Relaxed surfaces of Cr5B3 (I4/mcm)

Miller indices refer to the conventional cell with roughly a = 5.4 Å, c = 9.9 Å. A slab's termination, or an adsorbate's site, needn't be the most stable one. Unless it was free, the lattice is the bulk crystal's, which may come from another functional.

A (001) slab (18 B and 30 Cr atoms), relaxed in r2SCAN with the first 16 atoms held:
48
Lattice="5.4102 0 0 0 5.4102 0 0 0 28.0458" pbc="T T F"
B 0 0 12.071
B 2.705 2.705 12.071
Cr 1.778 0.927 13.098
Cr 4.483 1.778 13.098
Cr 0.927 3.632 13.098
Cr 3.632 4.483 13.098
Cr 0 0 14.536
B 3.344 0.639 14.536
B 0.639 2.066 14.536
Cr 2.705 2.705 14.536
B 4.771 3.344 14.536
B 2.066 4.771 14.536
Cr 1.778 0.927 15.975
Cr 4.483 1.778 15.975
Cr 0.927 3.632 15.975
Cr 3.632 4.483 15.975
B 0 0 7.517
B 2.705 2.705 7.517
Cr 3.684 0.979 8.174
Cr 0.979 1.726 8.174
Cr 4.432 3.684 8.174
Cr 1.726 4.432 8.174
B 2.08 0.625 9.556
B 4.785 2.08 9.556
B 0.625 3.331 9.556
B 3.331 4.785 9.556
Cr 0 0 9.683
Cr 2.705 2.705 9.683
Cr 3.621 0.916 11.051
Cr 0.916 1.789 11.051
Cr 4.494 3.621 11.051
Cr 1.789 4.494 11.051
B 0 0 17.01
B 2.705 2.705 17.01
Cr 3.632 0.927 18.015
Cr 0.927 1.778 18.015
Cr 4.483 3.632 18.015
Cr 1.778 4.483 18.015
Cr 0 0 19.542
B 2.077 0.628 19.483
B 4.782 2.077 19.483
Cr 2.705 2.705 19.542
B 0.628 3.333 19.483
B 3.333 4.782 19.483
Cr 3.655 0.95 20.813
Cr 0.95 1.755 20.813
Cr 4.46 3.655 20.813
Cr 1.755 4.46 20.813

A (001) slab (36 B and 60 Cr atoms), relaxed in r2SCAN:
96
Lattice="7.6511 0 0 0 7.6511 0 0 0 29.0728" pbc="T T F"
B 0 0 7.48
B 3.826 0 7.48
Cr 1.913 0.546 8.15
Cr 5.738 7.106 8.15
Cr 4.362 1.848 8.225
Cr 7.114 1.848 8.225
Cr 0.537 5.803 8.225
Cr 3.289 5.803 8.225
Cr 1.913 3.257 8.258
Cr 5.738 4.394 8.258
B 5.738 1.022 9.56
B 1.028 1.915 9.571
B 2.797 1.915 9.571
B 5.738 2.799 9.563
Cr 0 3.826 9.566
Cr 3.826 3.826 9.566
B 1.913 4.852 9.563
B 4.854 5.736 9.571
B 6.623 5.736 9.571
B 1.913 6.629 9.56
Cr 0 0 9.657
Cr 3.826 0 9.657
Cr 1.913 0.602 11.042
Cr 5.738 7.049 11.042
Cr 4.441 1.933 11.055
Cr 7.036 1.933 11.055
Cr 1.913 3.212 11.054
Cr 5.738 4.439 11.054
Cr 0.615 5.718 11.055
Cr 3.211 5.718 11.055
B 0 0 12.062
B 3.826 0 12.062
B 0 3.826 12.074
B 3.826 3.826 12.074
Cr 5.738 0.603 13.096
Cr 0.603 1.912 13.094
Cr 3.223 1.912 13.094
Cr 5.738 3.223 13.098
Cr 1.913 4.428 13.098
Cr 4.428 5.739 13.094
Cr 7.049 5.739 13.094
Cr 1.913 7.048 13.096
Cr 0 0 14.538
Cr 3.826 0 14.538
B 1.913 1.01 14.536
B 4.835 1.913 14.536
B 6.641 1.913 14.536
B 1.913 2.816 14.537
Cr 0 3.826 14.535
Cr 3.826 3.826 14.535
B 5.738 4.836 14.537
B 1.01 5.738 14.536
B 2.816 5.738 14.536
B 5.738 6.641 14.536
Cr 5.738 0.602 15.975
Cr 0.603 1.914 15.979
Cr 3.223 1.914 15.979
Cr 5.738 3.222 15.977
Cr 1.913 4.429 15.977
Cr 4.428 5.737 15.979
Cr 7.049 5.737 15.979
Cr 1.913 7.049 15.975
B 0 0 16.998
B 3.826 0 16.998
B 0 3.826 17.011
B 3.826 3.826 17.011
Cr 1.913 0.613 18.019
Cr 4.441 1.892 18.018
Cr 7.036 1.892 18.018
Cr 1.913 3.224 18.031
Cr 5.738 4.427 18.031
Cr 0.615 5.759 18.018
Cr 3.211 5.759 18.018
Cr 5.738 7.038 18.019
Cr 0 3.826 19.416
Cr 3.826 3.826 19.416
Cr 0 0 19.507
Cr 3.826 0 19.507
B 5.738 1.027 19.51
B 1.028 1.911 19.502
B 2.797 1.911 19.502
B 5.738 2.804 19.513
B 1.913 4.847 19.513
B 4.854 5.74 19.502
B 6.623 5.74 19.502
B 1.913 6.624 19.51
Cr 1.913 0.568 20.814
Cr 4.362 1.977 20.847
Cr 7.114 1.977 20.847
Cr 0.537 5.674 20.847
Cr 3.289 5.674 20.847
Cr 5.738 7.083 20.814
Cr 1.913 3.28 20.923
Cr 5.738 4.371 20.923
B 0 3.826 21.593
B 3.826 3.826 21.593

A (112) slab (24 B and 40 Cr atoms), relaxed in r2SCAN with the first 22 atoms held:
64
Lattice="6.2409 0 0 0 7.6511 0 0 0 25.8111" pbc="T T F"
Cr 0 0 10.96
Cr 0 3.826 10.96
Cr 1.505 1.913 11.367
Cr 3.932 0.601 11.59
Cr 3.932 3.224 11.59
B 5.622 1.913 11.758
Cr 0.768 5.738 12.317
B 1.948 0 12.472
B 1.948 3.826 12.472
B 5.068 4.835 12.472
B 5.068 6.642 12.472
Cr 3.128 5.738 12.626
B 4.515 1.913 13.185
Cr 6.205 0.601 13.353
Cr 6.205 3.224 13.353
Cr 2.391 1.913 13.576
Cr 3.896 0 13.983
Cr 3.896 3.826 13.983
Cr 5.401 5.738 14.389
Cr 1.587 4.427 14.612
Cr 1.587 7.05 14.612
B 3.277 5.738 14.78
B 2.894 1.913 7.097
Cr 4.68 0.762 7.492
Cr 4.68 3.064 7.492
Cr 0.753 1.913 7.595
Cr 2.416 0.024 7.968
Cr 2.416 3.801 7.968
Cr 3.861 5.738 8.394
B 1.678 5.738 8.498
Cr 0.002 4.412 8.616
Cr 0.002 7.064 8.616
Cr 3.092 1.913 9.319
B 1.168 1.006 9.429
B 1.168 2.82 9.429
B 4.278 0.005 9.463
B 4.278 3.821 9.463
Cr 5.463 1.913 9.626
B 0.624 5.738 10.132
Cr 2.307 4.439 10.301
Cr 2.307 7.038 10.301
Cr 4.715 5.738 10.55
Cr 4.674 1.913 15.356
B 5.868 0.01 15.498
B 2.712 1.01 15.525
B 2.712 2.815 15.525
B 5.868 3.816 15.498
Cr 0.775 1.913 15.642
B 2.156 5.738 16.172
Cr 3.894 4.442 16.296
Cr 3.894 7.034 16.296
Cr 0.038 5.738 16.557
Cr 1.606 0.027 17.191
Cr 1.606 3.798 17.191
Cr 3.155 1.913 17.408
Cr 5.514 0.575 17.633
Cr 5.514 3.251 17.633
B 0.921 1.913 17.812
Cr 2.333 5.738 18.197
B 3.53 3.91 18.295
B 3.53 7.566 18.295
Cr 4.718 5.738 18.374
B 0.384 4.89 18.543
B 0.384 6.586 18.543

A (213) slab (36 B and 60 Cr atoms), relaxed in r2SCAN with the first 35 atoms held:
96
Lattice="6.2409 0 0 2.345 11.868 0 0 0 25.4844" pbc="T T F"
Cr 3.932 10.356 10.519
B 1.948 7.014 10.55
Cr 3.896 2.93 11.037
B 8.189 10.713 11.524
Cr 6.205 7.371 11.556
B 4.515 8.682 11.727
Cr 1.587 3.351 11.799
B 5.068 11.69 11.781
Cr 4.664 0.734 11.862
Cr 5.401 4.676 11.918
Cr 3.896 6.629 12.011
Cr 2.391 8.582 12.105
Cr 0.783 0.656 12.161
B 2.723 1.568 12.242
Cr 6.205 9.907 12.224
B 3.277 4.576 12.296
B 5.844 2.545 12.499
Cr 1.587 5.887 12.467
Cr 3.896 10.328 12.986
Cr 3.86 2.902 13.504
B 5.844 6.244 13.473
B 2.17 4.213 13.676
B 2.723 7.22 13.73
Cr 7.828 10.75 13.748
Cr 4.664 8.133 13.811
Cr 3.056 0.207 13.866
Cr 1.551 2.16 13.96
Cr 6.287 4.113 14.054
Cr 7.024 8.054 14.109
B 0.932 0.107 14.244
Cr 3.86 5.438 14.172
B 2.723 8.967 14.19
Cr 5.483 1.418 14.416
B 5.844 9.944 14.447
Cr 1.551 5.859 14.934
Cr 2.566 11.836 7.309
B 6.834 5.722 7.798
B 4.262 7.79 7.847
B 7.416 8.742 7.848
Cr 2.343 4.544 7.916
Cr 3.901 0.356 8.044
B 7.352 10.44 8.01
Cr 1.517 1.714 8.166
B 5.56 1.685 8.189
Cr 6.327 3.71 8.152
Cr 3.074 9.567 8.175
Cr 4.647 5.693 8.263
Cr 2.283 7.001 8.341
Cr 5.455 9.534 8.368
Cr 3.898 2.995 8.616
B 4.295 11.409 8.563
Cr 6.181 7.41 8.9
Cr 8.564 11.831 9.528
B 1.935 3.327 9.614
B 4.531 1.3 9.753
B 5.071 4.308 9.805
Cr 7.003 5.208 9.941
Cr 3.897 7.82 9.936
Cr 7.753 9.156 9.964
Cr 6.261 11.106 10.012
Cr 2.357 1.184 10.16
Cr 3.116 5.134 10.216
Cr 6.201 2.512 10.251
B 5.074 6.054 10.281
B 5.634 9.024 10.362
B 3.523 1.769 15.427
Cr 3.872 10.308 15.429
B 8.407 11.635 15.603
B 6.62 2.736 15.693
Cr 5.497 6.264 15.703
Cr 2.343 3.655 15.762
Cr 3.107 7.598 15.837
Cr 7.781 9.551 15.946
Cr 1.556 0.971 16.041
Cr 4.693 3.585 16.028
Cr 6.28 11.502 16.003
B 6.624 4.479 16.171
B 7.147 7.501 16.207
B 3.527 5.473 16.365
Cr 5.465 8.848 16.573
Cr 5.496 1.385 17.072
Cr 1.55 5.802 17.345
B 3.48 9.267 17.374
Cr 3.171 1.771 17.64
Cr 2.335 11.121 17.58
Cr 0.802 3.09 17.711
B 6.121 7.114 17.662
Cr 5.373 5.1 17.822
Cr 3.934 7.093 17.781
B 6.659 10.194 17.811
Cr 4.718 11.111 17.753
Cr 7.84 8.428 17.893
Cr 3.108 4.239 18.042
B 4.284 0.001 18.122
B 1.175 0.994 18.124
B 4.859 3.079 18.176

A (102) slab (36 B and 60 Cr atoms), relaxed in r2SCAN:
96
Lattice="5.4102 0 0 0 14.6402 0 0 0 24.2678" pbc="T T F"
B 1.982 3.765 7.107
B 3.428 11.085 7.107
Cr 1.699 1.606 7.313
Cr 3.711 8.926 7.313
Cr 5.381 3.419 7.64
Cr 1.004 5.588 7.592
Cr 0.029 10.739 7.64
Cr 4.406 12.908 7.592
B 3.328 2.869 7.659
B 2.692 7.024 7.672
B 2.082 10.189 7.659
B 2.718 14.345 7.672
Cr 4.396 1.05 7.801
Cr 1.015 8.37 7.801
Cr 3.519 4.969 8.095
Cr 1.891 12.289 8.095
Cr 4.476 6.956 8.92
Cr 0.934 14.276 8.92
B 0.577 1.793 8.972
B 4.833 9.113 8.972
Cr 1.753 3.606 9.262
Cr 3.657 10.927 9.262
Cr 2.698 1.337 9.353
B 5.371 4.962 9.403
Cr 2.712 8.657 9.353
B 0.039 12.282 9.403
Cr 1.742 6.327 9.544
Cr 3.668 13.647 9.544
B 4.766 0.846 9.836
Cr 4.448 2.983 9.825
B 0.645 8.166 9.836
Cr 0.962 10.303 9.825
Cr 3.619 4.986 10.779
B 3.342 7.122 10.777
Cr 1.791 12.306 10.779
B 2.068 14.442 10.777
Cr 0.908 1.603 11.082
Cr 4.502 8.924 11.082
B 2.687 2.979 11.218
Cr 5.397 6.632 11.227
B 2.723 10.299 11.218
Cr 0.013 13.953 11.227
Cr 0.917 4.341 11.361
Cr 4.493 11.661 11.361
Cr 3.628 0.986 11.666
B 2.06 6.177 11.654
Cr 1.782 8.306 11.666
B 3.351 13.497 11.654
Cr 4.487 2.981 12.602
B 4.765 5.11 12.613
Cr 0.923 10.301 12.602
B 0.646 12.43 12.613
Cr 3.622 6.946 12.906
Cr 1.788 14.266 12.906
B 0.018 0.988 13.049
Cr 2.692 4.655 13.041
B 5.392 8.308 13.049
Cr 2.718 11.975 13.041
Cr 1.797 2.363 13.186
Cr 3.613 9.684 13.186
B 0.637 4.165 13.49
Cr 0.914 6.301 13.489
B 4.773 11.485 13.49
Cr 4.496 13.621 13.489
Cr 3.667 0.984 14.443
B 3.35 3.121 14.432
Cr 1.743 8.304 14.443
B 2.061 10.441 14.432
Cr 4.447 4.96 14.723
Cr 0.963 12.28 14.723
Cr 0.007 2.63 14.914
B 2.666 6.325 14.865
Cr 5.403 9.95 14.914
B 2.744 13.645 14.865
Cr 0.952 0.36 15.005
Cr 4.458 7.681 15.005
B 2.128 2.174 15.296
Cr 1.771 4.331 15.348
B 3.282 9.494 15.296
Cr 3.639 11.651 15.348
Cr 0.814 6.318 16.173
Cr 4.596 13.638 16.173
Cr 3.72 2.917 16.467
Cr 1.69 10.237 16.467
Cr 2.735 0.548 16.628
B 4.787 1.098 16.609
B 5.397 4.263 16.596
Cr 2.676 7.868 16.628
B 0.623 8.418 16.609
B 0.013 11.583 16.596
Cr 3.709 5.699 16.676
Cr 1.701 13.019 16.676
Cr 1.006 2.361 16.954
Cr 4.404 9.681 16.954
B 0.723 0.202 17.16
B 4.687 7.522 17.16

A (101) slab (18 B and 30 Cr atoms), relaxed in r2SCAN with the first 18 atoms held:
48
Lattice="5.4102 0 0 -2.7051 5.6242 0 0 0 28.1907" pbc="T T F"
Cr 3.632 0.906 11.564
B 2.705 5.184 11.883
Cr 0.927 3.837 12.202
B 2.066 2.028 12.509
Cr 3.632 3.428 12.948
Cr 0 1.721 13.069
Cr 1.778 0.014 13.19
B 3.344 1.414 13.629
Cr 1.778 5.229 13.936
B 0 3.883 14.255
Cr 1.778 2.536 14.574
B 0.639 0.727 14.881
Cr -0.927 2.127 15.32
Cr 2.705 0.42 15.441
Cr -1.778 4.337 15.562
B 4.771 0.113 16.001
Cr 0.927 3.928 16.307
B 2.705 2.582 16.627
B 0.102 2.106 7.444
Cr 3.802 0.797 7.611
B 2.098 4.61 7.747
Cr 0.049 4.295 8.249
Cr 0.878 0.388 8.283
Cr 1.734 2.63 8.559
B 3.375 3.953 8.677
Cr -0.971 2.186 9.221
B 2.678 0.834 9.498
Cr 1.779 5.123 9.835
B 0.619 3.348 10.141
Cr -0.94 4.719 10.534
Cr 2.708 3.05 10.696
Cr 0.93 1.311 10.822
B -0.636 2.721 11.265
Cr 0.934 1.24 16.937
B -0.644 5.056 17.27
Cr 3.633 0.836 17.674
Cr 2.706 4.72 17.841
Cr -0.949 3.057 17.964
B 0.613 4.436 18.381
Cr 1.791 2.656 18.652
B -0.011 1.298 18.948
Cr 1.773 0.016 19.334
Cr 1.735 5.165 19.949
B 3.408 3.859 19.988
Cr 3.566 1.707 20.131
Cr 0.042 3.311 20.15
B 2.077 3.126 20.783
Cr 0.949 1.35 20.85

A (103) slab (24 B and 40 Cr atoms), relaxed in r2SCAN with the first 23 atoms held:
64
Lattice="5.4102 0 0 -2.7051 9.4958 0 0 0 25.6082" pbc="T T F"
B 0.639 2.263 11.029
Cr 3.632 5.075 11.003
Cr 0.927 4.349 11.445
B 0 6.401 11.399
Cr 0.927 8.454 11.354
B 3.344 1.043 11.77
Cr -1.778 7.727 11.796
Cr 0 0.497 12.102
Cr 4.483 2.764 12.408
B -0.639 9.448 12.433
Cr 1.778 2.037 12.85
B 2.705 4.09 12.804
Cr 1.778 6.142 12.759
Cr -0.927 5.415 13.2
B 2.066 8.227 13.175
Cr 0 7.682 13.506
Cr 3.632 0.452 13.813
B 3.344 7.136 13.838
B 0 1.778 14.209
Cr 0.927 3.83 14.163
Cr -1.778 9.221 14.254
Cr 3.632 3.104 14.605
B 0.639 5.916 14.579
Cr -0.997 5.9 7.294
B -0.716 7.989 7.531
Cr 1.711 5.226 7.671
B 0.639 7.004 7.903
Cr 2.698 7.496 7.986
Cr 1.008 0.175 8.348
Cr 3.633 3.535 8.621
B 2.707 1.555 8.712
Cr 0.821 8.962 8.721
Cr 1.01 2.834 9.038
B 3.304 5.643 8.957
Cr 0.01 5.152 9.211
B 2.071 4.567 9.603
Cr -0.93 7.393 9.614
Cr 4.477 1.242 9.926
Cr 1.753 6.668 10.027
B 2.67 8.692 9.992
B -0.605 3.349 10.316
Cr 1.747 0.505 10.4
Cr 2.711 2.805 10.675
Cr 2.713 5.371 14.903
Cr 1.747 7.656 15.217
B -0.61 4.84 15.29
Cr 1.771 1.503 15.578
B -0.031 8.965 15.622
Cr -0.938 6.936 15.661
Cr 4.47 0.772 16.003
B 2.088 3.619 16.007
Cr 0.009 2.977 16.293
B 3.311 2.529 16.643
Cr 0.993 5.31 16.654
B 2.711 6.607 16.88
Cr -1.89 8.711 16.896
Cr 3.685 4.646 17.031
Cr 1.03 8 17.284
Cr 2.696 0.659 17.626
B 0.644 1.19 17.751
Cr 1.72 2.985 17.935
B 4.714 0.194 18.092
B -0.001 4.158 18.133
Cr 4.408 2.344 18.299

A (114) slab (30 B and 50 Cr atoms), relaxed in r2SCAN with the first 32 atoms held:
80
Lattice="7.6511 0 0 3.8256 9.1024 0 0 0 24.9877" pbc="T T F"
Cr 4.427 2.955 10.574
Cr 7.05 2.955 10.574
B 3.826 0.791 10.747
B 7.651 0.791 10.747
Cr 3.826 5.342 10.747
Cr 7.651 5.342 10.747
Cr 8.252 7.729 10.92
Cr 10.875 7.729 10.92
Cr 1.913 1.853 11.285
B 5.738 4.494 11.294
Cr 5.738 6.627 11.631
B 2.816 3.735 11.783
B 8.661 3.735 11.783
Cr 5.738 0.842 11.936
B 5.738 2.975 12.273
Cr 9.564 5.616 12.282
Cr 4.427 8.842 12.647
Cr 7.05 8.842 12.647
Cr 3.826 2.127 12.82
Cr 7.651 2.127 12.82
B 3.826 6.678 12.82
B 7.651 6.678 12.82
Cr 4.427 4.514 12.992
Cr 7.05 4.514 12.992
B 1.913 1.278 13.366
Cr 9.564 7.74 13.357
Cr 1.913 3.411 13.703
B 4.835 0.519 13.856
B 6.642 0.519 13.856
Cr 5.738 6.729 14.009
B 5.738 8.862 14.345
Cr 5.738 2.401 14.354
Cr 9.564 8.306 7.353
B 4.891 1.093 7.614
B 6.586 1.093 7.614
Cr 5.738 7.371 7.913
B 1.913 0.371 8.148
Cr 5.738 2.833 8.433
Cr 3.279 6.111 8.601
Cr 8.198 6.111 8.601
Cr 3.844 8.617 8.566
Cr 7.633 8.617 8.566
B 3.866 4.05 8.807
B 7.611 4.05 8.807
Cr 3.258 1.849 8.852
Cr 8.219 1.849 8.852
Cr 5.738 5.062 9.243
B 9.564 7.672 9.232
Cr 5.738 0.754 9.614
B 4.833 6.979 9.698
B 6.644 6.979 9.698
Cr 1.913 3.986 9.772
B 9.564 6.163 10.164
Cr 5.738 8.848 10.269
Cr 3.201 5.597 14.732
Cr 8.275 5.597 14.732
B 3.822 3.465 14.884
B 7.654 3.465 14.884
Cr 3.811 7.989 14.881
Cr 7.665 7.989 14.881
Cr 0.595 1.326 15.054
Cr 3.231 1.326 15.054
Cr 5.738 4.531 15.398
B 9.564 7.146 15.498
Cr 5.738 0.277 15.852
B 4.854 6.419 15.945
B 6.622 6.419 15.945
Cr 1.913 3.547 16.057
Cr 5.738 8.389 16.372
Cr 4.54 2.381 16.64
Cr 6.936 2.381 16.64
B 3.818 0.172 16.731
B 7.659 0.172 16.731
B 9.564 5.639 16.663
Cr 3.849 4.702 16.881
Cr 7.628 4.702 16.881
Cr 3.317 7.234 17.007
Cr 8.16 7.234 17.007
B 5.738 3.919 17.544
Cr 5.738 5.989 17.726

A (110) slab (18 B and 30 Cr atoms), relaxed in r2SCAN with the first 16 atoms held:
48
Lattice="6.2409 0 0 -1.551 6.0451 0 0 0 25.3483" pbc="T T F"
Cr 2.309 0.63 10.966
Cr 0.036 2.393 10.966
Cr 0 0 11.567
B 4.293 1.511 11.567
Cr 2.345 3.023 11.567
B 0.397 4.534 11.567
Cr 4.654 3.652 12.168
Cr 2.381 5.416 12.168
B 1.172 1.511 12.576
Cr 5.473 1.357 13.48
Cr 3.113 1.666 13.48
Cr 0.84 3.429 13.48
B 2.964 3.82 13.48
B 4.071 5.247 13.48
Cr -0.046 5.638 13.48
B 1.172 1.511 14.383
Cr 4.618 3.68 7.344
Cr 2.417 5.388 7.344
Cr 0.013 0.016 7.668
B 4.293 1.511 7.741
Cr 2.332 3.006 7.668
B 0.397 4.534 7.741
Cr 2.364 0.587 8.421
Cr -0.019 2.435 8.421
B 3.517 4.534 8.807
B 0.618 0.796 9.626
B 1.727 2.226 9.626
Cr 4.753 0.413 9.656
Cr 3.833 2.609 9.656
Cr 1.575 4.361 9.656
Cr -0.781 4.707 9.656
B 3.517 4.534 10.573
Cr 4.669 3.64 14.751
Cr 2.366 5.427 14.751
Cr 0.004 0.005 15.395
B 4.293 1.511 15.391
Cr 2.341 3.018 15.395
B 0.397 4.534 15.391
Cr 2.311 0.628 16.083
Cr 0.034 2.395 16.083
B 3.517 4.534 16.322
Cr 4.802 0.381 17.182
Cr 3.784 2.641 17.182
Cr 1.618 4.321 17.182
Cr -0.824 4.746 17.182
B 0.632 0.814 17.349
B 1.713 2.209 17.349
B 3.517 4.534 18.054

A (105) slab (36 B and 60 Cr atoms), relaxed in r2SCAN with the first 39 atoms held:
96
Lattice="5.4102 0 0 -2.7051 14.3962 0 0 0 26.5395" pbc="T T F"
Cr 1.778 4.742 11.061
Cr -1.778 10.528 11.137
B 0.639 0.236 11.172
B 2.705 6.764 11.417
Cr 3.632 2.999 11.696
B 0.639 13.291 11.661
Cr 1.778 8.786 11.773
Cr 2.705 12.691 11.88
Cr 0.927 2.2 11.987
Cr -0.927 7.987 12.064
B -0.639 12.091 12.099
B 0 4.222 12.343
Cr 4.483 0.458 12.623
B 2.066 10.75 12.588
Cr 0.927 6.244 12.699
Cr 0 10.15 12.806
Cr -0.927 14.055 12.914
Cr 3.632 5.445 12.99
B 3.344 9.55 13.025
B 2.705 1.681 13.27
B 0.639 8.208 13.514
Cr 0.927 12.313 13.549
Cr 1.778 3.703 13.626
Cr 2.705 7.608 13.733
Cr -1.778 11.514 13.84
Cr 4.483 2.904 13.917
B -0.639 7.008 13.952
B 2.705 13.536 14.196
B 2.066 5.667 14.441
Cr 1.778 9.771 14.476
Cr 0.927 1.161 14.552
Cr 0 5.067 14.66
Cr 3.632 0.363 14.844
Cr -0.927 8.972 14.767
B 3.344 4.467 14.878
B 0 10.994 15.123
B 0.639 3.125 15.367
Cr 0.927 7.23 15.402
Cr -0.927 13.016 15.479
Cr 3.679 7.087 7.302
Cr 0.974 6.364 7.525
B 3.405 9.086 7.933
B 0.011 2.656 8.053
B 2.051 8.048 8.12
Cr 4.476 4.501 8.155
Cr -0.004 8.53 8.289
Cr 1.727 3.786 8.406
B -0.604 6.514 8.874
B 2.71 0.108 8.998
Cr 3.691 1.959 9.013
Cr 2.696 5.979 9.038
Cr -1.033 10.582 9.045
Cr 0.995 1.249 9.291
B 0.634 5.326 9.293
Cr 1.875 9.812 9.295
B 2.707 11.868 9.707
B 3.326 3.977 9.77
Cr 3.627 8.098 9.862
Cr 1.731 13.811 9.951
Cr 0.003 3.413 10.085
Cr 0.94 7.302 10.124
B 2.09 2.782 10.193
Cr -0.974 13.086 10.198
B 0.02 9.303 10.487
B 4.795 1.4 10.69
Cr -0.928 5.563 10.772
Cr 0.932 11.312 10.835
Cr 2.712 0.872 11.039
Cr 2.71 2.495 15.532
Cr 3.635 6.451 15.703
B 4.797 1.952 15.85
Cr 1.776 12.211 15.762
B 2.724 8.457 16.052
B 2.08 0.582 16.337
Cr 1.728 4.686 16.341
Cr -1.759 10.45 16.414
Cr 4.433 3.953 16.594
Cr -2.698 14.378 16.577
Cr 0.921 9.657 16.676
B -0.002 5.888 16.828
B 0.625 13.788 16.768
Cr 1.009 2.164 17.188
Cr -0.83 7.944 17.244
B -2.071 12.418 17.233
Cr 3.642 1.405 17.475
Cr 1.68 7.175 17.488
Cr -0.007 11.796 17.511
B 2.714 3.276 17.563
B 2.1 11.222 17.648
Cr -0.969 13.943 18.101
Cr 2.71 9.225 18.257
B -0.643 9.71 18.414
Cr 1.746 13.158 18.376
B 0.707 8.67 18.603
Cr -1.737 11.378 19.016
Cr 0.984 10.667 19.248

A (310) slab (36 B and 60 Cr atoms), relaxed in r2SCAN:
96
Lattice="9.8736 0 0 -4.9485 8.544 0 0 0 23.7372" pbc="T T F"
B 8.446 0.823 7.182
Cr 0.044 4.022 7.496
B 2.081 4.492 7.5
Cr 1.467 6.49 7.496
B 5.884 2.299 7.637
Cr 3.99 3.392 7.583
Cr -2.534 5.184 7.55
Cr -3.492 7.705 7.593
Cr -0.831 8.139 7.55
B 2.605 1.167 7.702
B 5.22 5.705 7.702
B -0.567 6.019 7.804
Cr 6.553 0.316 7.905
Cr 7.936 2.716 7.905
Cr 0.437 1.339 7.993
Cr 3.985 7.495 7.993
B -1.933 6.806 8.76
Cr 2.021 2.873 8.892
Cr 3.452 5.355 8.892
Cr 4.425 1.502 8.961
Cr 5.843 3.962 8.961
Cr 0.959 5.139 9.236
Cr 8.407 0.846 9.338
B 6.517 1.935 9.263
B -0.238 2.976 9.319
B 2.23 7.258 9.319
B -4.536 8.306 9.367
Cr 2.474 0.197 9.608
Cr -1.467 4.886 9.588
Cr 5.994 6.304 9.608
Cr -0.038 7.365 9.588
B 3.895 3.446 9.732
B 2.495 4.253 10.516
Cr 6.42 0.32 10.699
Cr 7.866 2.828 10.699
Cr 0.453 1.408 10.775
Cr 3.934 7.446 10.775
B 4.194 0.433 11.001
Cr 5.422 2.566 11.006
B 6.652 4.697 11.001
Cr -1.981 6.834 11.018
B -3.86 7.916 10.99
B -0.106 5.753 11.058
Cr 2.987 2.313 11.32
Cr 0.541 3.721 11.281
Cr 4.421 4.801 11.32
Cr 1.976 6.211 11.281
B 8.351 0.878 11.483
B 6.95 1.686 12.254
Cr 2.44 0.251 12.417
Cr 5.931 6.307 12.417
Cr -1.498 4.896 12.456
Cr -0.062 7.386 12.456
B 1.232 2.13 12.737
B 4.338 3.191 12.747
Cr 2.46 4.274 12.72
B 0.585 5.354 12.679
B 3.7 6.41 12.737
Cr -4.943 8.541 12.731
Cr 4.974 1.155 12.962
Cr -0.993 2.243 13.038
Cr 6.418 3.661 12.962
Cr 2.486 8.279 13.038
B -2.017 6.854 13.221
B -3.417 7.661 14.005
Cr 2.953 2.366 14.129
Cr 0.517 3.742 14.149
Cr 4.358 4.803 14.129
Cr 1.946 6.221 14.149
Cr 6.894 1.718 14.399
B 5.014 2.801 14.37
B -1.752 3.849 14.418
B 0.716 8.131 14.418
B 8.784 0.628 14.474
Cr -0.48 5.968 14.501
Cr 1.002 1.061 14.777
Cr -2.973 5.752 14.845
Cr 4.509 7.145 14.777
Cr -1.543 8.234 14.845
B 2.412 4.301 14.977
Cr 4.99 1.224 15.744
Cr 6.367 3.613 15.744
Cr -1.126 2.248 15.833
Cr 2.416 8.391 15.833
B 1.046 5.089 15.933
B 2.822 1.396 16.035
B 5.132 5.402 16.035
B 9.416 0.264 16.101
Cr 3.971 3.403 16.144
Cr 1.31 2.968 16.187
Cr -0.988 4.618 16.241
Cr 3.013 5.923 16.187
B -1.603 6.616 16.237
Cr 0.434 7.085 16.241
Cr -3.511 7.716 16.154
B 6.854 1.74 16.555
